Relaxed structures from a DFT study of the aqueous cleavage of the Si-Si bond of Si(SiH3)2(OH)-SiH3 (a cluster model of silicon) by water (helped by H3PO4); 3 further explicit waters

They can include metastable forms and fragments. Learned potentials proposed many of the starting structures.

The reactants' complex (21 H, 9 O, 1 P and 4 Si atoms, singlet), relaxed in B3LYP-D4 in a continuum of water:
35
pbc="F F F"
O -0.588 -0.946 -0.658
Si 0.764 -0.788 -1.646
Si 2.312 -2.5 -1.19
Si 1.826 1.292 -1.344
Si 0.036 -0.932 -3.877
O -0.38 -2.454 1.487
O 0.081 1.619 1.699
P -1.486 1.603 1.662
O -1.922 1.081 0.241
O -1.924 3.105 1.677
O -2.111 0.865 2.793
O 1.342 -0.524 2.342
O -1.033 4.589 -0.268
O -2.573 -1.797 2.853
H -0.526 -1.576 0.119
H 1.68 -3.841 -1.307
H 2.872 -2.359 0.18
H 3.427 -2.408 -2.17
H 2.571 1.375 -0.063
H 2.799 1.457 -2.46
H 0.852 2.412 -1.413
H -0.6 -2.25 -4.145
H -0.956 0.136 -4.176
H 1.197 -0.768 -4.792
H 0.803 -1.304 2.059
H -0.224 -3.409 1.434
H 0.565 0.749 1.946
H -1.411 0.282 -0.118
H -1.567 3.684 0.923
H 2.169 -0.587 1.839
H -1.224 -2.32 2.006
H -0.411 5.265 0.05
H -0.507 4.036 -0.87
H -2.457 -0.813 2.818
H -3.395 -1.974 2.371

The products' complex (21 H, 9 O, 1 P and 4 Si atoms, singlet), relaxed in B3LYP-D4 in a continuum of water:
35
pbc="F F F"
O -0.165 0.784 -1.095
Si 1.482 0.772 -0.968
Si 2.388 -1.406 -1.008
Si 2.283 2.206 -2.654
Si -1.257 -1.554 -3.085
O -0.914 -2.916 1.486
O 0.104 1.008 2.602
P -1.378 0.663 2.18
O -1.406 -0.258 0.996
O -2.153 1.999 1.934
O -2.047 0.114 3.469
O 1.769 1.426 0.559
O -1.609 3.048 -0.368
O -1.402 -2.275 4.073
H -0.186 -0.809 -3.788
H 1.701 -2.282 -0.022
H 3.83 -1.332 -0.649
H 2.27 -2.012 -2.359
H 3.752 2.384 -2.514
H 1.998 1.627 -3.993
H 1.623 3.534 -2.549
H -0.725 -2.148 -1.836
H -2.389 -0.649 -2.773
H -1.742 -2.647 -3.966
H -1.05 -1.977 1.212
H 0.006 -3.113 1.25
H 0.743 1.17 1.847
H -0.674 0.296 -0.388
H -1.95 2.454 1.04
H 2.682 1.518 0.875
H -1.771 -0.844 3.752
H -1.027 3.82 -0.289
H -1.049 2.341 -0.765
H -1.143 -2.629 3.18
H -0.597 -2.314 4.614

An intermediate (21 H, 9 O, 1 P and 4 Si atoms, singlet), relaxed in B3LYP-D4 in a continuum of water:
35
pbc="F F F"
O -0.775 -0.604 -0.604
Si 0.784 -0.295 -1.321
Si 1.496 1.918 -1.707
Si 2.293 -2.072 -1.672
Si -0.106 -0.528 -3.62
O -0.996 -3.105 0.643
O 0.17 1.559 2.053
P -1.119 0.886 2.653
O -2.032 0.502 1.426
O -1.883 1.992 3.432
O -0.81 -0.277 3.539
O 1.329 -0.182 0.537
O -2.653 4.074 2.125
O 0.68 -1.962 2.212
H -1.491 -0.629 -1.257
H 1.944 2.108 -3.114
H 2.591 2.396 -0.815
H 0.335 2.83 -1.492
H 3.509 -2.05 -0.808
H 1.582 -3.352 -1.385
H 2.749 -2.136 -3.089
H -0.625 -1.895 -3.959
H -1.233 0.392 -3.991
H 0.961 -0.26 -4.633
H -0.6 -3.794 0.087
H -1.012 -2.296 0.082
H 0.69 0.923 1.436
H -1.535 0.074 0.658
H -2.183 2.809 2.897
H 2.285 -0.029 0.598
H 1.031 -1.271 1.505
H -2.02 4.304 1.424
H -3.488 3.906 1.659
H 0.104 -1.395 2.829
H 0.029 -2.541 1.672
